Relaxed surfaces of GeZn2S4 (I-4)

Miller indices refer to the conventional cell with roughly a = 5.4 Å, c = 10.6 Å. A slab's termination, or an adsorbate's site, needn't be the most stable one. Unless it was free, the lattice is the bulk crystal's, which may come from another functional.

A (001) slab with H added as an adsorbate (4 Ge, 1 H, 16 S and 8 Zn atoms), relaxed in RPBE with the first 19 atoms held:
29
Lattice="7.5657 0 0 0 7.5657 0 0 0 24.9299" pbc="T T F"
Zn 5.674 5.674 6.783
S 3.749 1.776 7.029
S 0.034 2.007 7.029
S 0.232 5.585 7.113
S 3.551 5.763 7.113
Ge 3.74 0.139 8.479
Zn 0.026 0.194 8.482
Ge 0.043 3.644 8.479
Zn 3.756 3.589 8.482
S 5.766 3.856 9.828
S 5.582 7.492 9.828
S 1.96 0.082 9.888
S 1.823 3.701 9.888
Zn 5.674 1.891 11.215
Zn 1.891 5.674 11.215
S 3.865 5.606 12.542
S 7.484 5.743 12.542
S 0.074 1.799 12.602
S 3.709 1.983 12.602
Zn 7.418 3.784 13.845
Ge 3.899 3.827 13.94
Zn 3.827 7.539 13.952
Ge 0.036 7.51 14.06
S 1.99 4.009 15.306
S 5.593 3.822 15.361
S 5.604 0.037 15.539
H 5.623 6.235 15.677
S 2.117 7.349 15.651
Zn 2.122 1.917 15.835

A (001) slab with H added as an adsorbate (4 Ge, 1 H, 16 S and 8 Zn atoms, net moment 0.8 μB), relaxed in RPBE with the first 19 atoms held:
29
Lattice="7.5657 0 0 0 7.5657 0 0 0 24.9299" pbc="T T F"
Zn 5.674 5.674 6.783
S 3.749 1.776 7.029
S 0.034 2.007 7.029
S 0.232 5.585 7.113
S 3.551 5.763 7.113
Ge 3.74 0.139 8.479
Zn 0.026 0.194 8.482
Ge 0.043 3.644 8.479
Zn 3.756 3.589 8.482
S 5.766 3.856 9.828
S 5.582 7.492 9.828
S 1.96 0.082 9.888
S 1.823 3.701 9.888
Zn 5.674 1.891 11.215
Zn 1.891 5.674 11.215
S 3.865 5.606 12.542
S 7.484 5.743 12.542
S 0.074 1.799 12.602
S 3.709 1.983 12.602
Ge 3.79 3.823 13.955
Zn 7.532 3.798 13.967
Ge 7.558 7.525 13.956
Zn 3.809 7.552 13.971
S 1.966 3.855 15.318
S 5.579 4.025 15.327
S 5.767 7.321 15.325
S 1.81 7.495 15.32
Zn 1.873 1.898 16.683
H 1.86 1.874 18.223

A (001) slab (4 Ge, 16 S and 8 Zn atoms), relaxed in RPBE with the first 19 atoms held:
28
Lattice="7.5657 0 0 0 7.5657 0 0 0 24.9299" pbc="T T F"
Zn 5.674 5.674 6.783
S 3.749 1.776 7.029
S 0.034 2.007 7.029
S 0.232 5.585 7.113
S 3.551 5.763 7.113
Ge 3.74 0.139 8.479
Zn 0.026 0.194 8.482
Ge 0.043 3.644 8.479
Zn 3.756 3.589 8.482
S 5.766 3.856 9.828
S 5.582 7.492 9.828
S 1.96 0.082 9.888
S 1.823 3.701 9.888
Zn 5.674 1.891 11.215
Zn 1.891 5.674 11.215
S 3.865 5.606 12.542
S 7.484 5.743 12.542
S 0.074 1.799 12.602
S 3.709 1.983 12.602
Zn 7.376 3.811 13.949
Zn 3.97 7.539 13.95
Ge 3.922 3.826 13.951
Ge 7.424 7.523 13.95
S 1.98 4.014 15.318
S 1.8 7.332 15.317
S 5.559 3.814 15.401
S 5.787 7.532 15.4
Zn 1.898 1.89 15.648
